Relaxed point defects in Sc2Si2O7 (P41212)

Each is one defect in a periodic cell, named by the atoms that it adds and removes. Nearby atoms may have rearranged, and its site needn't be the most stable one. Unless it was free, the lattice is the bulk crystal's, which may come from another functional.

O in place of one Si atom (O57Sc16Si15, charge -4), loosely relaxed in r2SCAN:
88
Lattice="6.365 6.365 0 -6.365 6.365 0 0 0 11.6231" pbc="T T T"
O 1.949 2.031 0.008
O 1.971 8.43 0.002
O -4.396 5.474 0.477
O 1.996 5.485 0.468
O -0.411 10.572 0.787
O -0.392 4.196 0.85
Sc 3.935 5.444 1.243
Si 0.628 5.408 1.318
Sc -2.405 5.46 1.326
Si 0.594 11.759 1.324
O -0.484 6.581 1.441
O 5.873 6.589 1.365
Sc -0.847 2.247 1.546
O -2.752 3.418 1.504
Si -3.858 8.588 1.52
Sc -0.838 8.61 1.516
Si 2.511 8.598 1.517
O -2.767 9.778 1.474
O -2.851 7.396 2.018
O 3.526 7.4 2.03
O 1.136 8.644 2.347
O 1.126 2.249 2.364
O 1.192 5.126 2.84
O 1.157 11.538 2.83
O -2.319 5.161 3.427
O 4.112 5.183 3.355
O -1.047 2.797 3.729
O -1.071 9.154 3.692
Sc 4.087 7.144 4.239
O -3.488 9.193 4.244
Si -2.224 10.191 4.247
O -0.261 0.417 4.308
Si -2.245 3.794 4.287
O -0.201 6.77 4.307
Sc -2.245 7.194 4.312
O 2.945 9.045 4.29
Si -5.416 5.708 4.363
Si 0.957 5.664 4.366
Sc 0.909 2.304 4.485
Sc 0.878 8.66 4.524
O 2.217 6.549 4.924
O -4.259 6.74 4.868
O 0.905 10.697 5.19
O 0.748 4.327 5.255
O -2.035 4.353 5.808
O -1.942 10.732 5.754
O -2.115 7.546 6.141
O 4.406 7.415 6.251
O 0.844 8.423 6.443
O 0.475 2.003 6.602
Si -0.615 0.872 7.168
Sc 2.422 7.284 7.176
Sc -3.659 7.445 7.208
O 0.259 12.277 7.189
Sc 0.72 4.017 7.35
Si 4.003 4.203 7.334
Sc 0.854 10.249 7.285
O 2.694 3.237 7.373
Si -2.532 4.229 7.36
O 2.857 9.345 7.491
O -3.564 5.401 7.845
O 1.273 5.746 7.836
O 3.673 5.616 8.025
O -1.045 10.04 8.122
O -1.169 4.221 8.214
O -0.592 7.419 8.561
O -1.054 1.314 8.693
O -2.106 7.587 8.832
O -4.338 7.57 9.266
O 2.369 7.6 9.295
O 0.968 3.572 9.586
O 1.073 9.978 9.578
Sc 2.178 5.582 9.775
Sc -4.153 5.582 9.988
Si 2.152 2.574 10.108
O 3.359 3.653 10.122
Si -1.035 7.018 10.121
Si 2.246 8.963 10.111
O -2.938 3.695 10.183
Si 5.359 7.023 10.188
Sc -0.955 10.327 10.168
O 0.158 12.254 10.196
Sc -0.922 4.062 10.305
O 0.156 5.897 10.406
O -2.2 5.998 10.831
O 4.165 6.035 10.754
O -0.941 2.014 11.096
O -0.929 8.383 11.061

O in place of one Si atom (O57Sc16Si15, charge -6), loosely relaxed in r2SCAN:
88
Lattice="6.365 6.365 0 -6.365 6.365 0 0 0 11.6231" pbc="T T T"
O -4.359 5.489 0.477
O 1.954 5.497 0.616
O -0.377 10.513 0.822
O -0.323 4.185 0.926
Sc 3.987 5.415 1.244
Sc -2.336 5.452 1.304
Si 0.615 11.728 1.286
O -2.735 3.403 1.431
O 5.876 6.543 1.384
Si -3.801 8.53 1.373
Si 2.523 8.586 1.434
Sc -0.831 2.224 1.482
O -2.793 9.786 1.498
Si 0.648 5.364 1.587
O -0.456 6.539 1.572
Sc -0.845 8.573 1.66
O -2.823 7.379 2.015
O 3.547 7.405 1.984
O 1.164 2.206 2.213
O 1.188 8.644 2.329
O 1.165 11.518 2.812
O 1.138 5.137 3.097
O -2.315 5.174 3.427
O 4.089 5.189 3.381
O -1.037 2.803 3.679
O -1.049 9.207 3.778
Sc 4.08 7.188 4.201
O -3.45 9.1 4.22
O -0.277 0.427 4.253
Si -2.202 3.819 4.275
Si -5.442 5.71 4.321
O 2.975 9.098 4.314
Si -2.273 10.194 4.258
Sc 0.929 2.304 4.359
O -0.237 6.828 4.381
Sc -2.249 7.188 4.397
Sc 0.91 8.673 4.512
Si 0.897 5.721 4.803
O 2.223 6.735 4.838
O -4.301 6.753 4.835
O 0.895 4.121 5.237
O 0.877 10.73 5.186
O -1.944 4.375 5.787
O 4.207 4.363 5.789
O 4.389 7.235 6.273
O -2.254 7.37 6.257
O 0.78 8.571 6.46
O 0.37 2.109 6.603
O 0.77 5.948 6.601
O -5.907 6.059 7.088
Sc -3.961 7.291 7.135
Sc 2.295 7.307 7.1
Si -0.606 0.899 7.166
Si -2.432 4.212 7.347
Sc 0.908 10.34 7.325
Sc 0.88 4.117 7.357
Si 3.863 4.168 7.38
O 2.939 9.329 7.377
O 2.769 2.972 7.521
O -3.469 5.37 7.872
O 2.9 5.374 7.933
O -1.072 10.507 8.087
O -1.041 4.176 8.162
O 5.148 7.42 8.675
O -4.892 7.628 9.075
O 2.292 7.531 9.188
O -0.367 8.25 9.166
O -2.683 7.511 9.458
O 1.34 10.138 9.512
O 1.208 3.693 9.587
Si -3.922 8.8 9.839
Sc -4.098 5.892 10.005
Si 2.348 8.928 9.999
O -2.657 3.374 10.085
O 3.528 3.709 10.101
Sc 2.222 5.575 10.061
O 0.137 5.972 10.061
Si -1.114 7.143 10.144
Sc -0.735 9.939 10.138
Si 5.414 6.98 10.228
Sc -0.787 4.057 10.284
O 0.126 12.152 10.313
O -2.054 5.772 10.897
O 4.075 6.259 10.877
O -0.671 1.99 11.069
O -1.138 8.238 11.405
O -4.194 8.276 11.446
O 1.958 8.44 11.537

O in place of one Si atom (O57Sc16Si15, charge +1, atomic moments summing to 0.9 μB), loosely relaxed in r2SCAN:
88
Lattice="6.365 6.365 0 -6.365 6.365 0 0 0 11.6231" pbc="T T T"
O 1.984 2.007 0.002
O 1.958 8.392 0
O -4.391 5.493 0.508
O 1.956 5.493 0.512
O -0.409 4.235 0.812
O -0.384 10.59 0.813
Sc -2.43 5.437 1.327
Sc 3.957 5.452 1.315
Si 0.596 5.415 1.392
O -0.492 6.617 1.386
O 5.871 6.607 1.408
Si 0.609 11.788 1.382
O -2.76 3.415 1.501
Si -3.844 8.597 1.519
Si 2.506 8.591 1.523
Sc -0.805 8.65 1.545
O -2.744 9.781 1.486
Sc -0.852 2.273 1.55
O -2.858 7.394 2.084
O 3.517 7.398 2.06
O 1.139 2.304 2.364
O 1.143 8.655 2.388
O -5.174 5.215 2.888
O 1.108 5.152 2.919
O -2.324 5.191 3.412
O 4.085 5.183 3.409
O -1.057 2.829 3.738
O -1.067 9.125 3.695
Sc -2.269 7.159 4.156
Sc 4.089 7.164 4.201
Si -2.231 10.159 4.232
Si -2.25 3.828 4.295
O -3.441 9.085 4.326
O -0.202 0.476 4.388
Sc 0.885 2.382 4.423
Si -5.386 5.729 4.422
Si 0.922 5.712 4.444
O 2.944 9.079 4.373
O -0.288 6.788 4.463
Sc 0.892 8.703 4.522
O -4.176 6.712 5.021
O 2.157 6.661 4.954
O 0.884 10.717 5.259
O 0.794 4.371 5.357
O -2.01 4.457 5.792
O -1.951 10.648 5.767
O 4.36 7.297 6.268
O 0.368 2.038 6.637
O -2.033 7.327 6.552
O 0.722 8.436 6.561
Sc 2.438 7.5 7.094
Si -0.688 0.879 7.185
O -5.979 6.048 7.248
Sc -4.17 7.278 7.201
O 2.657 3.013 7.309
Si 3.912 4.007 7.266
Si -2.516 4.292 7.329
Sc 0.846 10.316 7.329
Sc 0.686 3.886 7.38
O -1.076 7.04 7.433
O 2.85 9.422 7.414
O 1.789 5.572 7.807
O -3.537 5.443 7.882
O 3.241 5.457 7.919
O -1.142 4.265 8.184
O -1.128 10.266 8.156
O -1.21 1.212 8.692
O -1.475 7.6 8.664
O -4.157 7.562 9.249
O 2.345 7.595 9.247
O 0.949 3.515 9.564
O 1.039 9.96 9.564
Sc 2.222 5.619 10.037
Si 2.175 2.571 10.116
O 3.359 3.679 10.087
Sc -4.163 5.567 10.054
O 0.187 5.971 10.086
Si 2.225 8.946 10.113
O -2.959 3.689 10.151
Si -1.018 6.993 10.245
Si 5.357 7.033 10.225
O 0.176 12.294 10.193
Sc -0.947 4.016 10.309
Sc -0.944 10.402 10.262
O -2.196 6.016 10.794
O 4.181 6.013 10.78
O -0.95 8.406 10.996
O -0.946 2.033 11.089

O in place of one Si atom (O57Sc16Si15, charge -1, atomic moments summing to 0.9 μB), loosely relaxed in r2SCAN:
88
Lattice="6.365 6.365 0 -6.365 6.365 0 0 0 11.6231" pbc="T T T"
O 1.995 1.996 0.003
O 1.949 8.432 0.03
O -4.386 5.488 0.507
O 1.969 5.488 0.477
O -0.404 4.225 0.828
O -0.387 10.582 0.809
Sc 3.936 5.449 1.28
Sc -2.42 5.453 1.339
Si 0.615 5.416 1.356
O -0.485 6.607 1.398
O 5.868 6.599 1.392
Si 0.605 11.78 1.362
O -2.752 3.421 1.531
Si -3.839 8.582 1.524
Sc -0.803 8.638 1.539
Si 2.506 8.603 1.544
O -2.746 9.772 1.486
Sc -0.852 2.264 1.555
O -2.847 7.395 2.097
O 3.515 7.398 2.055
O 1.141 2.292 2.363
O 1.138 8.65 2.395
O -5.188 5.209 2.871
O 1.146 5.16 2.883
O -2.328 5.199 3.436
O 4.082 5.172 3.394
O -1.049 2.838 3.736
O -1.071 9.128 3.714
Sc 4.075 7.158 4.222
Si -2.246 3.828 4.304
Sc -2.255 7.167 4.28
O -3.444 9.1 4.334
O 2.949 9.078 4.348
Si -2.226 10.17 4.261
O -0.238 0.461 4.352
Sc 0.889 2.357 4.442
Si -5.413 5.727 4.401
Si 0.934 5.697 4.413
O -0.272 6.767 4.419
Sc 0.889 8.691 4.553
O 2.166 6.638 4.936
O -4.226 6.73 4.971
O 0.879 10.721 5.241
O 0.797 4.345 5.301
O -2.015 4.435 5.812
O -1.956 10.691 5.778
O 4.366 7.338 6.264
O -2.112 7.413 6.48
O 0.761 8.457 6.521
O 0.389 2.046 6.61
Si -0.67 0.893 7.173
O -5.976 6.05 7.225
Sc -4.101 7.311 7.185
Sc 2.412 7.415 7.152
O 2.664 3.086 7.331
Si 3.925 4.104 7.315
Sc 0.859 10.289 7.323
Sc 0.718 3.949 7.364
Si -2.51 4.266 7.359
O -1.254 6.765 7.413
O 2.861 9.391 7.451
O 1.289 5.79 7.843
O -3.555 5.412 7.887
O 3.367 5.511 7.967
O -1.142 4.163 8.213
O -1.083 10.22 8.155
O -1.329 7.601 8.634
O -1.161 1.238 8.692
O -4.135 7.562 9.242
O 2.368 7.612 9.299
O 0.988 3.528 9.573
O 1.065 9.976 9.586
Sc 2.207 5.608 9.886
Sc -4.153 5.565 10.036
Si 2.201 2.563 10.113
O 3.387 3.655 10.105
Si 2.239 8.965 10.142
O -2.941 3.7 10.203
O 0.158 5.936 10.209
Si -1.035 7.005 10.183
Si 5.357 7.026 10.213
Sc -0.934 10.387 10.225
O 0.189 12.301 10.2
Sc -0.925 4.017 10.304
O -2.212 6.04 10.799
O 4.181 6.011 10.76
O -0.93 8.399 10.996
O -0.939 2.023 11.095

O in place of one Si atom (O57Sc16Si15, charge -3, atomic moments summing to 0.9 μB), loosely relaxed in r2SCAN:
88
Lattice="6.365 6.365 0 -6.365 6.365 0 0 0 11.6231" pbc="T T T"
O 1.962 8.432 0.004
O -4.405 5.468 0.483
O 1.992 5.485 0.465
O -0.389 4.191 0.849
O -0.415 10.57 0.79
Si 0.629 5.402 1.33
Sc 3.928 5.446 1.259
Si 0.585 11.764 1.327
Sc -2.425 5.453 1.356
O -0.476 6.589 1.407
O 5.861 6.591 1.353
O -2.762 3.419 1.509
Si -3.86 8.583 1.498
Si 2.501 8.6 1.523
O -2.778 9.782 1.462
Sc -0.861 2.25 1.558
Sc -0.845 8.62 1.551
O -2.851 7.402 2.021
O 3.512 7.4 2.035
O 1.122 2.251 2.339
O 1.126 8.655 2.352
O 1.177 5.136 2.85
O 1.147 11.552 2.833
O -2.334 5.178 3.444
O 4.097 5.188 3.365
O -1.059 2.819 3.715
O -1.089 9.158 3.688
Sc 4.068 7.156 4.232
O -0.281 0.44 4.301
Si -2.252 3.807 4.295
O -0.217 6.786 4.323
Sc -2.257 7.204 4.322
O 2.939 9.058 4.306
O -3.501 9.196 4.255
Si -2.239 10.195 4.254
Sc 0.89 2.337 4.448
Si -5.443 5.725 4.359
Si 0.945 5.682 4.377
Sc 0.872 8.683 4.522
O 2.2 6.565 4.941
O -4.29 6.761 4.873
O 0.889 10.719 5.195
O 0.75 4.346 5.266
O -2.017 4.358 5.815
O -1.939 10.711 5.766
O -2.196 7.504 6.177
O 4.391 7.387 6.257
O 0.827 8.449 6.446
O 0.438 2.028 6.588
Sc -3.846 7.382 7.08
Si -0.628 0.887 7.159
Sc 2.411 7.305 7.158
O 0.303 12.326 7.197
Sc 0.715 4.025 7.346
Si 3.972 4.164 7.333
Sc 0.864 10.279 7.281
O 2.677 3.176 7.359
Si -2.527 4.229 7.361
O 2.855 9.35 7.479
O 1.149 5.828 7.842
O -3.563 5.399 7.852
O 3.555 5.561 8.009
O -1.062 10.06 8.141
O -1.167 4.212 8.226
O -0.365 7.576 8.58
O -1.089 1.293 8.686
O -1.708 7.277 8.743
O -4.135 7.555 9.23
O 2.377 7.598 9.303
O 0.99 3.535 9.567
O 1.068 9.979 9.583
Sc 2.208 5.58 9.772
Sc -4.138 5.579 10.005
Si 2.196 2.558 10.083
O 3.398 3.636 10.097
Si 2.247 8.965 10.118
O -2.937 3.7 10.179
Si 5.359 7.026 10.186
Sc -0.935 10.379 10.204
O 0.187 12.291 10.184
Sc -0.92 4.016 10.311
Si -1.002 6.977 10.266
O 0.162 5.861 10.36
O 4.186 6.004 10.737
O -2.206 6.009 10.899
O -0.952 2.012 11.093
O -0.933 8.394 11.053
O 1.964 2.011 11.601

O in place of one Si atom (O57Sc16Si15, charge -5, atomic moments summing to 0.9 μB), loosely relaxed in r2SCAN:
88
Lattice="6.365 6.365 0 -6.365 6.365 0 0 0 11.6231" pbc="T T T"
O -4.372 5.454 0.462
O 1.956 5.488 0.62
O -0.394 10.525 0.816
O -0.343 4.201 0.907
Sc 3.983 5.417 1.261
Sc -2.339 5.451 1.32
Si 0.609 11.728 1.293
O -2.732 3.405 1.438
O 5.885 6.556 1.364
Si -3.792 8.539 1.373
Si 2.532 8.583 1.449
Sc -0.83 2.234 1.495
O -2.768 9.781 1.504
Si 0.642 5.367 1.582
O -0.464 6.545 1.551
Sc -0.845 8.579 1.665
O -2.819 7.377 2.004
O 3.553 7.405 2.005
O 1.168 2.221 2.199
O 1.182 8.65 2.319
O 1.171 11.527 2.81
O 1.125 5.137 3.093
O -2.316 5.175 3.427
O 4.092 5.189 3.389
O -1.038 2.807 3.679
O -1.048 9.204 3.772
Sc 4.079 7.189 4.204
O -3.451 9.096 4.212
O -0.275 0.433 4.253
Si -2.204 3.819 4.279
Si -5.443 5.715 4.321
O 2.973 9.098 4.318
Si -2.273 10.189 4.259
Sc 0.93 2.305 4.355
O -0.238 6.828 4.378
Sc -2.25 7.188 4.396
Sc 0.908 8.668 4.502
Si 0.892 5.716 4.799
O -4.298 6.746 4.849
O 2.221 6.728 4.844
O 0.893 4.117 5.235
O 0.862 10.729 5.177
O 4.202 4.346 5.798
O -1.95 4.374 5.795
O 4.389 7.239 6.282
O -2.248 7.393 6.258
O 0.774 8.562 6.453
O 0.391 2.096 6.616
O 0.77 5.944 6.606
O -5.918 6.044 7.111
Sc -3.945 7.286 7.131
Sc 2.295 7.301 7.083
Si -0.603 0.898 7.164
Sc 0.869 4.111 7.346
Sc 0.89 10.33 7.281
Si -2.435 4.207 7.354
Si 3.852 4.162 7.382
O 2.919 9.337 7.395
O 2.749 2.978 7.562
O -3.454 5.373 7.906
O 2.914 5.384 7.944
O -1.087 10.459 8.105
O -1.045 4.158 8.176
O 5.18 7.457 8.682
O -0.435 8.156 9.035
O -4.756 7.537 9.134
O 2.261 7.542 9.191
O -2.524 7.705 9.344
O 1.253 10.057 9.521
O 1.202 3.656 9.587
Si -3.895 8.827 9.843
Sc -4.147 5.714 9.999
Si 2.347 8.922 10.019
O -2.739 3.505 10.101
O 3.514 3.77 10.149
Sc 2.234 5.575 10.073
O 0.148 5.966 10.096
Si 5.402 6.984 10.23
Si -1.103 7.103 10.177
Sc -0.788 10.005 10.159
Sc -0.784 4.045 10.282
O 0.09 12.122 10.284
O -2.097 5.85 10.864
O 4.066 6.277 10.878
O -0.698 2.004 11.058
O -4.137 8.282 11.439
O -1.009 8.272 11.353
O 1.999 8.408 11.545

Sc in place of one O atom (O55Sc17Si16, charge +1), loosely relaxed in r2SCAN:
88
Lattice="6.365 6.365 0 -6.365 6.365 0 0 0 11.6231" pbc="T T T"
O 2.009 5.434 0.495
O -4.417 5.521 0.557
O -0.424 4.203 0.85
O -0.346 10.521 0.858
Sc 3.939 5.417 1.319
Si 0.643 5.368 1.356
Sc -2.35 5.511 1.366
O -0.432 6.572 1.364
O 5.967 6.569 1.411
Si -3.643 8.496 1.388
O -2.795 3.455 1.486
Si 2.524 8.582 1.514
O -2.66 9.782 1.49
Si 0.617 11.644 1.504
Sc -0.782 8.58 1.626
Sc -0.948 2.356 1.68
O 3.582 7.423 2.036
O 1.184 2.212 2.124
O -2.631 7.443 2.251
O 1.179 8.621 2.403
O 1.189 5.167 2.877
O 1.201 11.467 2.985
O -2.295 5.192 3.439
O 4.069 5.205 3.414
O -1.015 2.84 3.727
O -0.988 9.233 3.771
Sc 4.09 7.153 4.238
Si -2.225 3.828 4.3
Sc -2.253 7.163 4.305
O -3.409 9.108 4.303
O 2.968 9.083 4.321
Si -2.212 10.2 4.288
O -0.213 0.458 4.37
Sc 0.965 2.372 4.4
Si 0.96 5.722 4.394
O -0.226 6.824 4.384
Si -5.394 5.724 4.489
Sc 0.925 8.74 4.497
O -4.215 6.741 5.021
O 2.146 6.726 4.957
O 0.893 4.343 5.236
O 0.91 10.719 5.343
O -1.989 4.378 5.811
O 4.374 4.374 5.811
O 4.354 7.275 6.277
O -2.023 7.257 6.386
O 0.377 2.15 6.603
O 0.36 8.511 6.664
Si -0.642 0.971 7.132
Sc 2.375 7.291 7.122
O 0.459 6.14 7.239
Sc -3.995 7.33 7.219
Si -0.643 7.325 7.229
O 2.744 2.956 7.321
Si -2.537 4.142 7.323
Sc 0.8 4.112 7.319
Si 3.836 4.153 7.334
O -5.907 6.152 7.251
O 2.717 9.335 7.301
Sc 0.788 10.455 7.382
O 2.869 5.377 7.85
O -3.524 5.352 7.898
O -1.173 4.069 8.183
O -1.158 10.433 8.207
O 5.099 7.564 8.635
O -1.198 7.555 8.745
O 2.255 7.546 9.217
O 1.08 3.739 9.371
O -4.161 7.552 9.509
O 1.06 9.948 9.587
Sc -4.01 5.417 9.946
Sc 2.215 5.585 9.997
O -2.908 3.57 10.136
O 3.422 3.711 10.132
Si 5.277 6.98 10.115
Si 2.22 8.889 10.108
Si 2.135 2.731 10.236
O 0.199 12.327 10.208
Sc -0.851 4.014 10.255
O 0.206 5.935 10.26
Si -0.997 7.01 10.267
Sc -0.945 10.305 10.301
O -2.161 5.942 10.773
O 4.152 6.025 10.767
O -0.836 1.945 11.061
O -0.929 8.376 11.127
Sc -5.295 7.425 11.62
O 1.981 8.342 11.622

Sc in place of one O atom (O55Sc17Si16, charge +3), loosely relaxed in r2SCAN:
88
Lattice="6.365 6.365 0 -6.365 6.365 0 0 0 11.6231" pbc="T T T"
Sc -5.363 7.362 0.001
O 1.957 8.322 -0.001
O 1.985 5.424 0.547
O -4.416 5.61 0.549
O -0.233 10.478 0.799
O -0.44 4.213 0.851
Sc -2.324 5.498 1.35
Sc 3.94 5.53 1.33
Si -3.679 8.75 1.338
Si 0.623 5.362 1.417
O 5.975 6.544 1.404
O -0.446 6.573 1.428
O -2.829 3.474 1.457
Si 2.492 8.599 1.513
O -2.599 9.901 1.466
Si 0.638 11.621 1.513
Sc -0.773 8.585 1.567
Sc -1.004 2.383 1.683
O 1.157 2.218 1.892
O -2.768 7.492 1.916
O 3.581 7.468 2.051
O 1.158 8.62 2.406
O 1.147 5.092 2.934
O 1.215 11.465 2.986
O -2.33 5.24 3.421
O 4.076 5.224 3.428
O -1.003 2.909 3.699
O -1.059 9.173 3.741
Sc -2.254 7.207 4.233
O -3.485 9.108 4.153
O -0.212 0.497 4.346
Si -2.238 3.869 4.295
Sc 4.069 7.161 4.273
O 2.968 9.107 4.315
Si -2.262 10.187 4.257
Si 0.947 5.71 4.441
O -0.239 6.81 4.39
Sc 0.903 2.403 4.502
Si -5.412 5.739 4.478
Sc 0.906 8.736 4.489
O -4.217 6.746 5.015
O 2.133 6.735 4.964
O 0.92 4.345 5.326
O 0.848 10.731 5.325
O 4.273 4.273 5.811
O -1.973 4.394 5.811
O 4.365 7.214 6.297
O -2.02 7.285 6.296
O 0.381 2.148 6.605
O 0.37 8.498 6.658
Si -0.626 0.954 7.143
Sc -3.962 7.268 7.117
Sc 2.371 7.271 7.132
O 0.445 6.126 7.231
Si -0.655 7.312 7.181
Si -2.496 4.128 7.327
O -5.868 6.154 7.276
O 2.741 9.335 7.307
Sc 0.795 10.434 7.348
Sc 0.842 4.111 7.39
Si 3.823 4.103 7.365
O 2.743 2.88 7.472
O 2.808 5.305 7.881
O -3.456 5.363 7.925
O -1.125 4.035 8.2
O -1.14 10.44 8.195
O 5.1 7.581 8.635
O -1.271 7.513 8.689
O 2.255 7.524 9.215
O 1.104 9.948 9.571
O 1.128 3.597 9.707
O -4.148 7.522 9.732
Sc -3.983 5.363 9.944
Sc 2.22 5.595 10.055
Si 5.254 7.001 10.106
Si 2.234 8.858 10.11
O -2.89 3.536 10.164
O 3.535 3.767 10.16
O 0.209 5.92 10.195
Si -1.002 6.988 10.205
O 0.178 12.341 10.217
Si 2.386 2.685 10.288
Sc -0.867 4.042 10.271
Sc -0.834 10.304 10.292
O -2.151 5.925 10.771
O 4.111 6.133 10.824
O -0.753 1.947 11.072
O -0.942 8.35 11.075

Sc in place of one O atom (O55Sc17Si16, charge +5), loosely relaxed in r2SCAN:
88
Lattice="6.365 6.365 0 -6.365 6.365 0 0 0 11.6231" pbc="T T T"
Sc 1.187 1.188 0.002
O 1.941 8.305 0
O 1.998 5.461 0.546
O -4.384 5.697 0.551
O -0.441 4.22 0.845
O -0.286 10.55 0.81
Sc 3.968 5.491 1.299
O -2.823 3.444 1.45
Si 0.63 5.365 1.406
Sc -2.329 5.475 1.351
O -0.456 6.567 1.442
O 6.028 6.638 1.358
O -2.639 9.808 1.419
Sc -0.757 8.585 1.527
Si 2.483 8.573 1.512
Si 0.64 11.695 1.471
Sc -1.009 2.36 1.635
O 1.246 2.285 1.765
O 3.579 7.439 2.044
O -2.759 7.426 2.181
Si -3.591 8.826 2.223
O 1.147 8.631 2.409
O 1.184 5.075 2.915
O 1.22 11.495 2.946
O -2.29 5.152 3.415
O 4.165 5.212 3.422
O -1.019 2.843 3.711
O 2.771 2.88 3.843
O -1.108 9.092 3.781
Si -2.222 10.19 4.23
Si -2.247 3.808 4.307
Sc -2.135 7.017 4.253
Sc 4.075 7.159 4.263
O 2.953 9.066 4.336
O -0.212 0.498 4.357
Si -5.411 5.736 4.435
Si 1.009 5.676 4.424
O -0.177 6.769 4.411
Sc 0.902 8.733 4.489
Sc 0.772 2.372 4.601
O 2.185 6.679 4.982
O -4.213 6.779 4.967
O 0.931 4.315 5.319
O 0.835 10.746 5.304
O 4.081 4.08 5.811
O -1.983 4.384 5.811
O 4.379 7.198 6.319
O -2.051 7.294 6.304
O 0.31 8.552 6.638
O 0.412 2.153 6.654
Sc -3.992 7.137 7.02
Sc 2.367 7.267 7.135
Si -0.629 0.954 7.187
O 0.405 6.189 7.211
Si -0.689 7.375 7.198
Si -2.558 4.118 7.315
O -5.868 6.154 7.265
O 2.701 9.318 7.285
Si 3.825 4.142 7.392
Sc 0.654 4.231 7.37
Sc 0.794 10.44 7.36
O 2.727 5.256 7.84
O -3.484 9.134 7.78
O -3.523 5.346 7.911
O -1.212 4.075 8.205
O -1.153 10.53 8.201
O -1.291 7.549 8.707
O 5.131 7.586 8.676
O 2.268 7.512 9.213
Si 2.461 2.774 9.4
O 1.062 3.606 9.443
O 1.074 9.943 9.578
O -4.081 7.611 9.86
Sc -4.005 5.356 9.988
Sc 2.219 5.609 10.095
Si 2.209 8.849 10.111
O -2.92 3.542 10.173
O 3.442 3.727 10.203
O 0.202 5.908 10.18
Si -0.999 6.995 10.216
Si 5.329 7.004 10.151
Sc -0.891 4.036 10.27
Sc -0.874 10.333 10.323
O 0.273 12.394 10.262
O -2.144 5.924 10.776
O 4.184 6.078 10.813
O -0.668 1.98 11.07
O -0.905 8.363 11.076

Sc in place of one O atom (O55Sc17Si16, charge -1), loosely relaxed in r2SCAN:
88
Lattice="6.365 6.365 0 -6.365 6.365 0 0 0 11.6231" pbc="T T T"
Sc -5.335 7.39 0.001
O 1.982 8.345 -0.001
O 2.02 5.435 0.488
O -4.425 5.434 0.596
O -0.405 4.218 0.833
O -0.362 10.502 0.865
Si 0.65 5.377 1.338
Sc 3.949 5.405 1.325
Sc -2.361 5.488 1.358
O -0.413 6.585 1.351
Si -3.624 8.446 1.395
O -2.792 3.457 1.489
O 5.941 6.51 1.454
Si 2.542 8.588 1.512
O -2.661 9.765 1.503
Si 0.616 11.612 1.526
Sc -0.84 2.291 1.605
Sc -0.783 8.577 1.632
O 3.553 7.399 2.044
O 1.269 2.158 2.248
O -2.584 7.429 2.284
O 1.187 8.628 2.402
O 1.193 5.184 2.864
O 1.192 11.439 3.014
O -2.27 5.184 3.445
O 4.056 5.204 3.423
O -1.016 2.807 3.757
O -0.961 9.262 3.777
Sc 4.105 7.179 4.201
Sc 0.976 2.349 4.35
Si -2.204 3.815 4.296
Sc -2.258 7.158 4.326
O 2.965 9.094 4.323
Si -2.196 10.207 4.3
O -0.218 0.426 4.397
Si 0.968 5.734 4.381
O -0.22 6.834 4.384
O -3.369 9.103 4.353
Si -5.388 5.709 4.511
Sc 0.939 8.747 4.495
O 2.152 6.74 4.943
O -4.208 6.726 5.015
O 0.902 4.356 5.216
O 0.93 10.706 5.368
O -1.991 4.376 5.811
O 4.41 4.411 5.811
O 4.341 7.294 6.254
O -2.009 7.267 6.406
O 0.36 2.157 6.607
O 0.376 8.517 6.679
Si -0.656 0.977 7.111
Sc 2.381 7.304 7.127
O -5.938 6.148 7.226
O 0.469 6.145 7.239
Si -0.632 7.333 7.241
O 2.738 2.997 7.267
Sc 0.794 4.107 7.297
Si -2.549 4.161 7.327
Si 3.842 4.17 7.322
Sc -4.016 7.341 7.27
O 2.73 9.33 7.3
Sc 0.815 10.47 7.421
O 2.897 5.404 7.846
O -3.557 5.349 7.868
O -1.18 4.094 8.177
O -1.16 10.421 8.199
O 5.075 7.557 8.608
O -1.181 7.559 8.758
O 2.261 7.554 9.22
O 1.065 3.784 9.339
O -4.21 7.636 9.371
O 1.035 9.922 9.58
Sc -4.074 5.53 10.02
Sc 2.213 5.583 9.99
O -2.908 3.575 10.131
O 3.401 3.704 10.117
Si 5.248 6.981 10.096
Si 2.224 8.908 10.11
Si 2.082 2.742 10.225
O 0.146 12.306 10.171
Sc -0.876 4.002 10.265
O 0.22 5.952 10.271
Si -0.988 7.015 10.284
Sc -0.96 10.314 10.297
O -2.147 5.961 10.79
O 4.137 6.003 10.755
O -0.928 1.939 11.027
O -0.928 8.385 11.133
